Relaxed point defects in Ag2TeO2F4 (Pbcn)

Each is one defect in a periodic cell, named by the atoms that it adds and removes. Nearby atoms may have rearranged, and its site needn't be the most stable one. Unless it was free, the lattice is the bulk crystal's, which may come from another functional.

Te in place of one F atom (Ag32F63O32Te17, charge -1), loosely relaxed in r2SCAN+rVV10:
144
Lattice="-9.4335 0 6.3367 9.4335 0 6.3367 0 17.0541 0" pbc="T T T"
F -1.204 16.33 0.851
Te -0.122 6.567 1.514
Ag 0.212 1.38 1.598
Ag -2.166 3.14 1.618
Ag -2.318 9.822 1.607
Ag 0.041 11.584 1.606
Te -2.287 14.945 1.631
Te 2.388 14.951 1.642
F 0.849 8.126 2.197
F -3.351 13.532 2.426
F 1.331 13.543 2.444
F -3.39 16.28 2.48
F 1.293 16.29 2.473
O -1.369 6.647 2.923
Te 1.502 4.774 3.08
O -1.2 14.877 3.091
O 3.491 14.889 3.09
O -3.274 2.111 3.246
O 2.939 6.01 3.346
O -3.628 10.613 3.326
O 1.461 1.921 3.384
O 1.127 10.68 3.354
F 3.699 9.304 3.87
F -1.058 12.059 3.891
F -1.149 0.705 4.02
F -5.815 9.26 3.997
F -1.096 9.329 3.995
F 3.605 12.061 3.958
F 3.592 0.529 4.069
F -1.187 3.453 4.072
F 3.511 3.284 4.266
Ag 5.002 5.251 4.463
Ag -2.736 7.479 4.496
Ag -4.595 5.364 4.567
Te -2.297 2.043 4.788
Ag -0.327 6.085 4.773
Te -4.761 10.684 4.756
Te -0.004 10.703 4.781
Te 4.712 10.695 4.757
Ag 7.11 13.901 4.79
Ag -7.03 13.955 4.823
Ag -2.347 13.967 4.793
Ag 2.383 14.047 4.811
Ag -0.022 15.645 4.833
Ag 4.814 15.648 4.801
Ag -4.699 15.684 4.803
Te 2.425 1.811 4.921
Ag 2.318 7.499 4.854
F -3.445 0.67 5.497
F -3.439 3.419 5.535
F -3.7 12.109 5.523
F 1.3 0.421 5.64
F 6.118 0.601 5.634
F 5.846 9.363 5.561
F 1.067 12.089 5.595
F 5.73 12.09 5.649
F 6.082 3.348 5.674
F -3.664 9.412 5.691
F 1.047 9.35 5.689
F 1.253 3.097 5.753
O -6.004 1.94 6.165
O 8.3 2.041 6.218
O 5.552 6.599 6.17
O 3.606 10.638 6.203
O 8.339 10.704 6.222
O -1.128 10.804 6.214
O -5.886 10.854 6.179
O -1.348 2.049 6.341
O -8.515 6.533 6.311
O -3.582 6.534 6.307
O 3.432 1.823 6.428
O 0.991 6.435 6.501
O -8.133 14.923 6.516
O -3.443 14.937 6.5
O 6.054 14.909 6.513
O 1.257 14.812 6.562
F -5.894 5.325 6.666
F 3.491 5.172 6.793
F -5.878 8.049 6.756
F 8.158 7.83 6.938
F -1.166 5.095 7.04
F 8.194 5.131 7.028
F 3.408 7.902 7.075
F -5.963 13.589 7.13
F -1.304 13.576 7.141
F 8.228 13.579 7.123
F 3.495 16.198 7.142
F -1.245 16.31 7.137
F -1.118 7.89 7.16
F 3.435 13.483 7.158
F -5.963 16.331 7.181
Ag -6.942 3.292 7.571
Te 4.578 6.491 7.703
Te -4.739 6.655 7.712
Ag 0.03 1.278 7.91
Ag -2.453 3.17 7.942
Ag 2.517 3.357 7.925
Ag -7.072 9.865 7.879
Ag -2.316 9.939 7.933
Ag -4.722 11.583 7.926
Ag 0.021 11.646 7.94
Ag 4.77 11.561 7.921
Ag 4.859 1.25 7.972
Ag -4.756 1.334 8.02
Te -0.117 6.453 7.952
Ag 2.355 9.878 7.989
Te 2.388 14.887 7.99
Te -2.358 14.974 7.964
F 5.693 5.058 8.368
F 5.632 7.898 8.506
F -3.921 4.861 8.56
F -3.52 8.093 8.653
F 0.945 5.041 8.764
F 0.985 7.771 8.837
F -3.442 13.601 8.779
F -3.438 16.347 8.771
F 1.314 16.254 8.806
F 1.312 13.527 8.858
O 3.592 6.326 9.233
O 1.475 1.993 9.417
O -1.249 6.337 9.371
O 3.507 14.842 9.428
O -1.266 14.919 9.42
O -3.412 2.041 9.712
O 1.11 10.69 9.653
O -3.594 10.835 9.668
F 3.588 0.589 10.211
F 3.595 3.316 10.246
F 3.626 12.013 10.155
F -1.183 0.654 10.259
F -1.236 3.383 10.263
F -1.082 9.299 10.27
F -1.049 12.027 10.264
Ag -2.459 7.348 10.934
Te 2.436 1.937 10.956
Ag 2.364 7.11 11.026
Te -2.274 1.986 11.131
Ag -0.103 5.356 11.102
Te 0.011 10.639 11.108
Ag -0.01 15.655 11.145
F 1.307 0.585 11.723
F 1.34 3.357 11.679
F 1.097 9.29 11.915
F 1.053 12.05 11.928

Te in place of one F atom (Ag32F63O32Te17, charge +2, atomic moments summing to 0.9 μB), loosely relaxed in r2SCAN+rVV10:
144
Lattice="-9.4335 0 6.3367 9.4335 0 6.3367 0 17.0541 0" pbc="T T T"
F -1.237 5.111 0.899
F -1.252 7.76 0.876
Ag -0.01 1.286 1.531
Te -2.262 15.016 1.546
Ag -2.386 3.033 1.635
Ag -2.063 10.009 1.612
Ag 0.498 11.701 1.623
Te 2.403 14.942 1.617
Te -0.063 6.441 1.669
F 1.301 16.346 2.34
F -3.302 16.45 2.296
F 0.909 4.898 2.367
O 3.34 6.546 2.518
F -3.373 13.74 2.487
F 1.326 13.592 2.558
Te 1.989 8.184 2.871
O -1.136 15.016 2.986
O 3.475 14.999 3.091
O -1.169 6.396 3.171
O -3.45 10.677 3.166
O 1.283 2.048 3.256
O -3.524 2.308 3.393
O 0.978 10.081 3.458
F -1.299 0.789 3.815
F 3.389 3.496 3.837
F 3.483 11.632 3.775
F -0.935 11.803 3.836
F -5.705 9.451 3.868
F 3.457 0.74 4.044
F -1.342 3.548 4.027
F 4.103 8.923 4.335
F -1.171 9.046 4.34
Ag -4.347 4.913 4.403
Ag -2.802 7.304 4.475
Ag 4.288 5.468 4.602
Te -4.565 10.796 4.588
Ag -2.309 14.297 4.702
Ag -4.731 15.842 4.726
Ag 0.167 15.821 4.701
Te -2.34 2.074 4.779
Te 2.318 2.13 4.753
Te 6.986 2.085 4.809
Te 4.826 10.652 4.78
Ag 2.52 13.839 4.794
Ag -6.916 13.977 4.779
Ag 4.719 15.817 4.832
Ag -0.249 5.569 4.919
Ag 6.954 7.301 4.955
Te -0.086 10.506 4.954
F -3.495 12.204 5.33
F 5.639 12.322 5.314
F 1.215 3.549 5.445
Ag 2.082 7.213 5.36
F -3.398 0.652 5.515
F 5.997 3.586 5.507
F 1.117 11.891 5.479
F -8.17 0.624 5.574
F 1.26 0.765 5.615
F -8.165 3.387 5.628
F -3.623 9.428 5.56
F 5.906 0.826 5.777
F -3.421 3.326 5.811
F 6.183 9.693 5.752
F 0.978 9.304 6.034
O -5.676 11.063 6.023
O -5.977 2.041 6.139
O 5.186 6.765 6.142
O -1.203 2.036 6.202
O 3.366 2.307 6.239
O 8.149 2.266 6.212
O -3.473 6.146 6.277
O 3.761 10.741 6.255
O -8.569 6.377 6.392
F -5.702 7.596 6.404
O -1.186 10.831 6.363
O 6.048 14.923 6.445
O 8.997 10.343 6.456
O -8.122 14.762 6.498
O 1.336 14.929 6.458
O -3.509 14.994 6.467
O 0.86 6.004 6.736
F -5.808 4.946 6.793
F -1.289 13.695 6.855
F 8.282 16.301 6.966
F 8.14 13.513 7.146
F 3.545 13.664 7.059
F -5.972 16.278 7.054
F -1.304 16.376 7.116
F 3.457 16.429 7.12
F 3.381 5.246 7.242
Ag -6.843 9.705 7.202
F -5.962 13.511 7.235
F -1.218 7.611 7.263
F 3.257 7.963 7.425
F -1.259 4.834 7.549
Te -4.751 6.359 7.54
Ag 5.045 11.847 7.772
Ag 0.058 1.187 7.916
Ag -7.068 3.018 7.878
Ag 2.117 3.197 7.894
Te 4.573 6.619 7.867
Ag -4.561 11.514 7.857
Te -2.367 14.974 7.884
Te 2.433 14.997 7.916
Ag -4.85 1.166 7.98
Ag 4.634 1.421 7.97
Ag -2.406 2.644 7.966
Ag -2.21 9.727 8.049
Ag 2.471 10.255 8.027
Ag -0.35 12.091 8.101
Te -0.198 6.289 8.205
F 5.812 5.213 8.274
F -3.859 7.82 8.385
F 5.795 7.976 8.439
F -3.95 5.102 8.73
F -3.361 13.514 8.668
F 1.444 13.548 8.745
F 0.951 7.677 8.827
F -3.385 16.279 8.847
F 1.278 16.282 8.789
F 0.972 5.035 9.128
O -1.157 14.76 9.249
O 0.723 10.639 9.321
O 3.538 14.97 9.365
O 3.93 6.495 9.577
O -3.584 10.625 9.603
O -3.572 2.028 9.708
O 1.148 2.069 9.657
O -1.236 6.392 9.693
F 3.792 12.105 9.996
F -1.365 3.359 10.148
F 3.406 0.713 10.153
F 3.293 3.444 10.195
F -1.406 0.632 10.439
F -1.147 9.177 10.455
F -1.178 11.888 10.675
Ag 2.172 6.779 10.926
Te 0.098 10.509 11.047
Ag -2.269 14.155 11.046
Ag 0.109 15.69 11.039
Te 2.307 2.016 11.06
Ag -0.328 5.066 11.345
F 1.398 9.131 11.409
F 1.299 11.891 11.624

Te in place of one O atom (Ag32F64O31Te17, charge +2), loosely relaxed in r2SCAN+rVV10:
144
Lattice="-9.4335 0 6.3367 9.4335 0 6.3367 0 17.0541 0" pbc="T T T"
F -1.15 7.831 0.789
F -1.158 5.047 1.009
Ag -0.011 1.311 1.423
Te 0.047 6.48 1.459
Ag -2.336 9.941 1.603
Ag -0.022 11.709 1.63
F 1.293 7.891 1.919
F 1.215 5.119 2.171
F 1.223 16.378 2.33
F 1.249 13.623 2.419
F -3.48 13.651 2.38
F -3.326 7.89 2.596
F -3.121 5.403 2.893
O -1.333 14.986 3.019
O 3.406 15.002 3.008
O -0.697 6.674 3.118
O 1.349 2.052 3.206
O -3.464 2.196 3.18
O 3.695 6.438 3.157
O 1.028 10.444 3.32
O -3.614 10.708 3.277
F -1.241 0.8 3.835
F 3.633 9.241 3.931
F -5.781 9.268 3.936
F -1.037 11.995 3.915
F -5.741 12.018 4.022
F 3.625 11.99 3.962
F -1.368 3.529 4.055
F -1.166 9.23 4.078
F 3.563 0.858 4.196
Ag 1.885 7.573 4.201
F 3.178 3.608 4.265
Ag 0.167 5.345 4.644
Te -2.432 2.032 4.685
Ag -2.384 13.912 4.71
Ag 7.008 13.935 4.735
Ag 2.368 13.987 4.719
Ag -4.764 15.612 4.701
Ag -0.062 15.664 4.715
Ag 4.72 15.768 4.693
Te 2.211 2.038 4.814
Te -4.663 10.596 4.767
Te -0.028 10.599 4.8
Te 4.713 10.608 4.776
Ag 4.714 5.933 4.949
Ag -2.282 7.131 4.873
Ag -7.028 7.282 4.853
Ag 7.204 7.383 4.898
Ag -4.941 5.175 4.969
F -3.547 0.589 5.296
F 5.977 3.592 5.28
F 1.246 0.516 5.443
F -3.605 3.325 5.544
F -3.58 9.195 5.525
F 1.099 11.978 5.527
F 5.906 0.837 5.587
F 0.786 3.089 5.557
F 5.811 9.227 5.577
F -8.318 9.266 5.591
F -3.574 11.946 5.618
F 5.786 11.979 5.621
F 1.048 9.24 5.702
F -8.305 11.995 5.675
O -6.058 2.063 6.046
O 8.121 2.331 6.028
O -8.616 6.332 6.145
O 3.627 10.614 6.24
O 8.376 10.658 6.245
O -1.531 1.957 6.268
Te 2.159 5.882 6.27
O -5.714 10.587 6.255
O -1.104 10.731 6.266
O -8.22 14.921 6.426
O -3.498 14.851 6.426
O 1.209 14.867 6.424
O 5.94 14.977 6.416
O 3.023 2.208 6.49
O -3.575 6.235 6.54
O 5.936 6.358 6.639
F 3.387 13.564 7.046
F -1.297 16.249 7.03
F -6.034 16.333 7.017
F -5.761 7.682 7.136
F -0.958 7.838 7.078
F -1.354 13.506 7.107
F -6.066 13.578 7.095
F 8.1 13.643 7.079
F 3.386 16.312 7.06
F 8.112 16.402 7.058
F -0.943 5.046 7.203
F -5.698 4.938 7.331
F 3.971 7.882 7.476
Ag -4.682 1.221 7.706
Ag -7.029 2.94 7.842
Ag 7.013 2.962 7.801
Ag -2.554 3.289 7.786
Ag 2.028 3.624 7.832
F 4.402 4.66 7.781
Ag -0.141 1.2 7.885
Ag 4.597 1.308 7.856
Ag -2.365 9.876 7.926
Ag -7.073 10.069 7.892
Ag -4.698 11.688 7.937
Ag 4.672 11.696 7.95
Te -2.404 14.924 7.885
Te 2.307 14.942 7.88
Te -7.122 14.996 7.882
Te 7.022 15.034 7.885
Te -4.633 6.418 8.015
Ag 2.436 9.852 8.003
Ag 0.031 11.605 7.957
Te 0.01 6.519 8.131
Te 5.047 6.451 8.253
F -3.589 7.856 8.727
F 1.25 13.559 8.728
F -3.48 16.322 8.663
F 1.209 16.287 8.707
F 5.931 16.404 8.684
F -3.503 13.592 8.769
F 1.129 7.917 8.923
F -3.552 5.145 8.991
F 1.053 5.113 9.19
O 1.403 2.058 9.286
O 3.406 14.88 9.336
O -1.324 14.902 9.355
O -3.527 2.03 9.473
O -1.167 6.522 9.487
O 3.855 6.46 9.632
O -3.632 10.669 9.649
O 1.152 10.733 9.68
F -1.272 3.282 9.923
F 3.466 0.633 10.13
F 3.454 3.377 10.07
F -1.369 0.642 10.284
F -1.054 9.327 10.258
F -1.012 12.063 10.33
Te 2.353 2.008 10.869
Te -2.452 2.088 10.937
Te 0.044 10.654 11.128
Ag 2.301 13.941 11.055
Ag -0.071 15.658 11.056
Ag -0.53 5.033 11.226
F 1.186 0.685 11.618
F 1.266 3.389 11.642

Te in place of one O atom (Ag32F64O31Te17, charge -2), loosely relaxed in r2SCAN+rVV10:
144
Lattice="-9.4335 0 6.3367 9.4335 0 6.3367 0 17.0541 0" pbc="T T T"
F -1.042 7.798 0.969
F -0.983 5.027 1.188
Ag -0.123 1.417 1.526
Ag -0.077 11.589 1.572
Te 0.16 6.491 1.712
F 1.344 7.966 2.187
F 1.193 16.306 2.335
F 1.254 13.568 2.36
F 1.32 5.132 2.464
F -3.33 7.869 2.643
F -3.119 5.522 2.898
O 3.7 6.547 3.04
O -1.346 14.905 2.979
O 3.406 14.944 2.983
O 1.36 1.956 3.096
O -3.43 2.02 3.201
O -3.631 10.729 3.26
O 1.075 10.667 3.298
O -0.583 6.661 3.37
F 3.619 9.372 3.767
F -1.053 12.116 3.842
F -1.236 0.664 3.883
F 3.556 0.66 3.86
F 3.366 3.377 3.937
F -5.809 9.274 3.947
F -1.155 9.374 3.938
F 3.646 12.118 3.881
F -1.332 3.421 3.974
Ag 2.125 7.483 4.454
Te 2.316 1.918 4.656
Te -2.397 1.978 4.697
Te -4.721 10.638 4.719
Te -0.045 10.716 4.737
Te 4.675 10.69 4.702
Ag -2.445 13.953 4.687
Ag 2.339 14.023 4.713
Ag -0.092 15.629 4.7
Ag -4.792 15.688 4.709
Ag 4.702 15.732 4.684
Ag -4.732 5.24 4.841
Ag 4.608 5.451 4.832
Ag -7.064 7.082 4.832
Ag -2.221 7.216 4.88
Ag 6.969 7.253 4.908
Ag 0.162 5.304 5.006
F 1.296 0.422 5.325
F 5.916 3.481 5.345
F -3.515 0.579 5.448
F 0.981 3.069 5.44
F 5.877 0.713 5.539
F 5.759 9.299 5.477
F -3.672 12.049 5.549
F 1.054 12.093 5.543
F -3.532 3.306 5.551
F -3.626 9.305 5.552
F 0.983 9.339 5.631
F 5.723 12.033 5.633
O -6.097 2.025 6.139
O 3.516 10.659 6.109
O -1.416 1.963 6.229
O 3.226 2.016 6.234
O 8.298 10.637 6.187
O -5.816 10.731 6.174
O -1.168 10.858 6.167
O 7.977 2.191 6.263
O -8.44 6.334 6.432
O -8.215 14.902 6.407
O -3.491 14.908 6.416
O 1.203 14.873 6.434
O 5.933 14.929 6.378
Te 2.491 5.909 6.493
O -3.542 6.339 6.484
O 6.018 6.332 6.631
F -5.747 7.825 6.973
F 8.097 13.588 7.029
F -6.045 16.329 7.039
F -1.284 16.303 7.042
F -0.973 4.938 7.134
F -5.775 5.092 7.118
F -1.223 8.041 7.113
F 3.371 13.538 7.075
F -6.044 13.585 7.051
F -1.34 13.557 7.082
F 3.401 16.279 7.066
F 8.103 16.334 7.056
F 4.228 8.262 7.508
Ag -4.724 1.348 7.807
Ag 0.042 1.365 7.779
Ag -7.053 3.18 7.832
Ag -7.06 9.99 7.847
Ag 4.603 1.397 7.871
Ag -2.374 3.24 7.89
Ag 6.761 3.371 7.851
Ag 2.276 3.543 7.855
Te -4.663 6.51 7.91
Ag 6.981 9.782 7.853
Ag -2.376 9.903 7.912
Ag 0.029 11.516 7.905
Ag 4.569 11.466 7.89
Ag -4.692 11.651 7.875
Te 2.303 14.934 7.886
Te -7.128 14.97 7.867
Te -2.39 14.97 7.869
Te 7.003 14.964 7.852
F 4.63 4.423 7.958
Ag 2.315 9.566 7.959
Te 4.961 6.49 8.139
Te -0.133 6.57 8.199
F 5.939 13.557 8.641
F -3.621 7.95 8.662
F -3.488 13.615 8.719
F 1.222 13.555 8.722
F -3.482 16.343 8.659
F 1.213 16.305 8.687
F 5.906 16.312 8.668
F -3.685 5.073 8.821
F 0.89 5.185 9.274
F 1.032 7.888 9.25
O -1.317 14.933 9.34
O 1.361 2.075 9.406
O 3.387 14.888 9.351
O -3.381 1.989 9.504
O -1.387 6.463 9.519
O 3.812 6.512 9.579
O 1.113 10.7 9.645
O -3.601 10.808 9.631
F 3.435 0.632 10.201
F -1.233 3.316 10.212
F 3.442 3.388 10.222
F -1.129 9.295 10.236
F 3.63 12.022 10.219
F -1.046 12.036 10.269
F -1.278 0.619 10.387
Te -2.411 2.024 11.047
Te 2.318 2.014 10.961
Ag -2.412 13.908 11.028
Ag 2.3 13.889 11.05
Ag -0.04 15.658 11.045
Te -0.013 10.606 11.082
Ag -0.433 5.28 11.333
F 1.171 0.668 11.726
F 1.207 3.371 11.764
F 1.065 9.248 11.907
F 1.046 11.98 11.962

Te in place of one O atom (Ag32F64O31Te17, charge +1, atomic moments summing to 0.8 μB), loosely relaxed in r2SCAN+rVV10:
144
Lattice="-9.4335 0 6.3367 9.4335 0 6.3367 0 17.0541 0" pbc="T T T"
F -1.156 7.836 0.813
F -1.16 5.039 1.038
Ag -0.012 1.304 1.427
Te 0.045 6.477 1.47
Ag -2.357 9.918 1.602
Ag -0.042 11.702 1.632
F 1.297 7.896 1.903
F 1.23 5.126 2.17
F 1.239 16.385 2.333
F -3.475 13.63 2.365
F 1.257 13.617 2.412
F -3.501 16.387 2.356
F -3.335 7.859 2.653
F -3.132 5.397 2.919
O -1.323 14.969 3
O 3.42 14.998 2.989
O -0.677 6.679 3.134
O 1.315 2.104 3.217
O -3.465 2.193 3.164
O 3.692 6.443 3.173
O 1.022 10.458 3.328
O -3.615 10.689 3.283
F -1.255 0.781 3.817
F -5.775 9.233 3.946
F 3.634 9.26 3.905
F -1.053 12 3.915
F 3.636 12.002 3.947
F -1.343 3.51 4.018
F -5.755 11.989 4.009
F 3.524 0.85 4.138
F -1.16 9.232 4.088
Ag 1.863 7.599 4.194
F 3.186 3.614 4.255
Te -2.428 2.039 4.665
Ag 0.175 5.325 4.666
Ag -2.4 13.919 4.703
Ag 7.008 13.95 4.723
Ag 2.372 14.006 4.712
Ag -4.771 15.619 4.695
Ag -0.072 15.668 4.708
Ag 4.718 15.783 4.685
Te 2.213 2.051 4.809
Te -4.669 10.579 4.767
Te -0.036 10.614 4.806
Te 4.715 10.616 4.768
Ag -2.256 7.098 4.897
Ag -7.034 7.243 4.852
Ag 7.215 7.388 4.92
Ag -4.933 5.252 4.974
Ag 4.717 5.923 4.966
F -3.553 0.606 5.294
F 5.974 3.587 5.274
F 1.221 0.538 5.425
F -3.585 3.355 5.504
F -3.578 9.188 5.537
F 1.082 12 5.528
F 5.902 0.834 5.567
F 0.809 3.112 5.586
F 5.804 9.23 5.571
F -8.316 9.255 5.587
F -3.595 11.948 5.61
F 5.783 11.985 5.624
F 1.042 9.278 5.725
F -8.305 11.986 5.688
O 8.125 2.325 5.993
O -6.049 2.084 6.062
O -8.645 6.328 6.144
O -1.52 1.964 6.241
O 3.614 10.613 6.219
O 8.377 10.637 6.246
Te 2.158 5.933 6.3
O -5.724 10.572 6.251
O -1.122 10.746 6.265
O -8.225 14.931 6.426
O -3.49 14.88 6.423
O 1.203 14.875 6.421
O 5.934 14.981 6.414
O 3.052 2.183 6.459
O -3.546 6.219 6.586
O 5.963 6.363 6.651
F 3.376 13.552 7.044
F -6.033 16.337 7.005
F -1.29 16.271 7.029
F 3.387 16.301 7.041
F -5.752 7.659 7.136
F -0.955 7.816 7.105
F -1.344 13.518 7.09
F -6.063 13.579 7.077
F 8.098 13.633 7.058
F 8.106 16.402 7.054
F -0.93 5.028 7.246
F -5.685 4.926 7.345
F 4.046 7.932 7.487
Ag -4.66 1.215 7.683
F 4.453 4.635 7.746
Ag -0.1 1.229 7.848
Ag 7.01 2.91 7.77
Ag -2.587 3.281 7.758
Ag 2.089 3.627 7.833
Ag 4.58 1.281 7.872
Ag -7.029 2.925 7.855
Ag -2.373 9.854 7.922
Ag -7.072 10.08 7.903
Ag -4.691 11.68 7.928
Ag 4.66 11.665 7.943
Te -2.391 14.935 7.877
Te 2.303 14.941 7.874
Te -7.118 14.996 7.873
Te 7.022 15.023 7.876
Te -4.628 6.406 8.042
Ag 2.447 9.818 8.009
Ag 0.031 11.59 7.96
Te 5.049 6.439 8.249
Te 0.016 6.497 8.166
F -3.599 7.861 8.748
F 1.24 13.56 8.722
F -3.473 16.323 8.668
F 1.217 16.3 8.698
F -3.489 13.595 8.751
F -3.556 5.139 9.034
F 1.113 7.919 8.957
F 1.055 5.138 9.229
O 1.378 2.079 9.332
O -1.307 14.908 9.342
O 3.404 14.885 9.326
O -3.56 2.034 9.468
O -1.178 6.516 9.506
O 3.791 6.413 9.568
O -3.614 10.68 9.654
O 1.16 10.735 9.687
F -1.293 3.276 9.887
F 3.456 3.389 10.087
F -1.385 0.644 10.247
F 3.454 0.643 10.161
F -1.052 9.328 10.251
F -1.007 12.062 10.342
Te 2.347 2.032 10.891
Te -2.461 2.087 10.913
Ag 2.296 13.93 11.047
Ag -0.06 15.685 11.046
Te 0.047 10.647 11.13
Ag -0.584 5.01 11.25
F 1.188 0.707 11.669
F 1.275 3.418 11.68

Te in place of one O atom (Ag32F64O31Te17, charge -1, atomic moments summing to 0.8 μB), relaxed in r2SCAN+rVV10:
144
Lattice="-9.4335 0 6.3367 9.4335 0 6.3367 0 17.0541 0" pbc="T T T"
F -1.1 7.837 0.966
F -1.067 5.094 1.108
Ag -0.119 1.381 1.534
Ag -0.059 11.657 1.584
Te 0.107 6.518 1.678
F 1.299 7.974 2.194
F 1.207 16.305 2.344
F 1.251 5.125 2.394
F 1.26 13.574 2.377
F -3.432 7.937 2.528
F -3.155 5.59 2.824
O -1.331 14.905 2.979
O 3.418 14.934 2.987
O 1.378 1.945 3.103
O 3.724 6.51 3.061
O -3.449 2.023 3.211
O -0.645 6.641 3.335
O -3.631 10.735 3.275
O 1.061 10.668 3.298
F 3.609 9.36 3.807
F -1.244 0.672 3.892
F 3.566 0.666 3.891
F -1.151 9.36 3.947
F -5.802 12.024 3.912
F -1.068 12.102 3.882
F 3.656 12.091 3.889
F -1.346 3.421 3.968
F 3.329 3.414 4.002
F -5.801 9.274 3.959
Ag 2.102 7.511 4.417
Te 2.31 1.9 4.675
Te -2.412 1.975 4.704
Te 7.019 2.007 4.72
Te -4.716 10.643 4.736
Te -0.041 10.706 4.75
Te 4.694 10.676 4.718
Ag -2.445 13.958 4.688
Ag 2.345 14.006 4.713
Ag -0.086 15.607 4.7
Ag -4.782 15.671 4.707
Ag 4.709 15.697 4.682
Ag -4.777 5.235 4.812
Ag 4.673 5.435 4.803
Ag -7.044 7.149 4.842
Ag 0.123 5.244 4.918
Ag -2.244 7.236 4.858
Ag 7.087 7.294 4.924
F 1.285 0.413 5.334
F 0.956 3.029 5.449
F 5.908 3.461 5.367
F -3.52 0.579 5.456
F 5.869 0.698 5.536
F -3.536 3.32 5.544
F 5.767 9.287 5.513
F -3.615 9.3 5.555
F 1.003 9.33 5.619
F -8.381 12.016 5.634
F -3.66 12.045 5.565
F 5.757 12.029 5.613
F 1.063 12.07 5.555
O -6.086 2.005 6.146
O 3.549 10.678 6.136
O -1.421 1.972 6.231
O 3.222 2.002 6.248
O -5.8 10.714 6.198
O 8.313 10.665 6.204
O -1.15 10.811 6.193
O 7.966 2.174 6.275
Te 2.424 5.775 6.369
O -8.482 6.404 6.401
O -3.584 6.364 6.443
O -8.21 14.898 6.418
O -3.494 14.905 6.421
O 1.209 14.863 6.434
O 5.939 14.929 6.388
O 5.881 6.386 6.534
F -5.776 7.814 7.035
F 8.102 13.589 7.029
F -6.033 16.323 7.046
F -1.283 16.299 7.034
F -5.76 5.076 7.141
F 3.384 13.538 7.064
F -6.04 13.579 7.056
F -1.335 13.559 7.068
F 3.405 16.274 7.056
F 8.113 16.332 7.053
F -0.986 5.021 7.162
F -1.125 7.983 7.158
F 4.04 8.203 7.462
Ag -4.709 1.314 7.813
Ag -0.001 1.312 7.818
Ag -7.04 3.152 7.844
Ag 4.619 1.328 7.869
Ag -2.354 3.234 7.884
Ag 6.745 3.355 7.87
Ag 2.262 3.456 7.871
F 4.602 4.468 7.865
Te -4.654 6.502 7.91
Ag -2.369 9.89 7.907
Ag 7.031 9.892 7.891
Ag -7.066 10.026 7.869
Ag 0.016 11.548 7.92
Ag 4.616 11.539 7.898
Ag -4.682 11.669 7.893
Te 2.311 14.928 7.882
Te -7.118 14.968 7.873
Te -2.386 14.964 7.867
Te 7.016 14.968 7.855
Ag 2.34 9.736 7.984
Te 4.901 6.52 8.1
Te -0.047 6.564 8.201
F -3.606 7.931 8.657
F -3.475 13.606 8.724
F 1.237 13.552 8.726
F 5.948 13.568 8.657
F -3.472 16.337 8.666
F 1.224 16.295 8.69
F 5.922 16.319 8.675
F -3.622 5.097 8.798
F 1.083 7.932 9.198
F 0.963 5.156 9.276
O -1.305 14.929 9.332
O 3.404 14.884 9.339
O 1.345 2.043 9.433
O -3.382 1.996 9.512
O -1.296 6.497 9.515
O 3.753 6.478 9.532
O -3.603 10.754 9.631
O 1.119 10.741 9.662
F 3.445 0.62 10.202
F -1.253 3.32 10.226
F 3.422 3.373 10.222
F -1.104 9.311 10.257
F -1.057 12.045 10.276
F -1.273 0.616 10.395
Te 2.318 1.981 10.977
Ag -2.403 13.922 11.032
Ag -0.034 15.632 11.043
Te -0.003 10.639 11.098
Ag 2.317 13.917 11.052
Ag -0.373 5.236 11.314
F 1.186 0.627 11.736
F 1.202 3.335 11.785
F 1.08 9.284 11.925
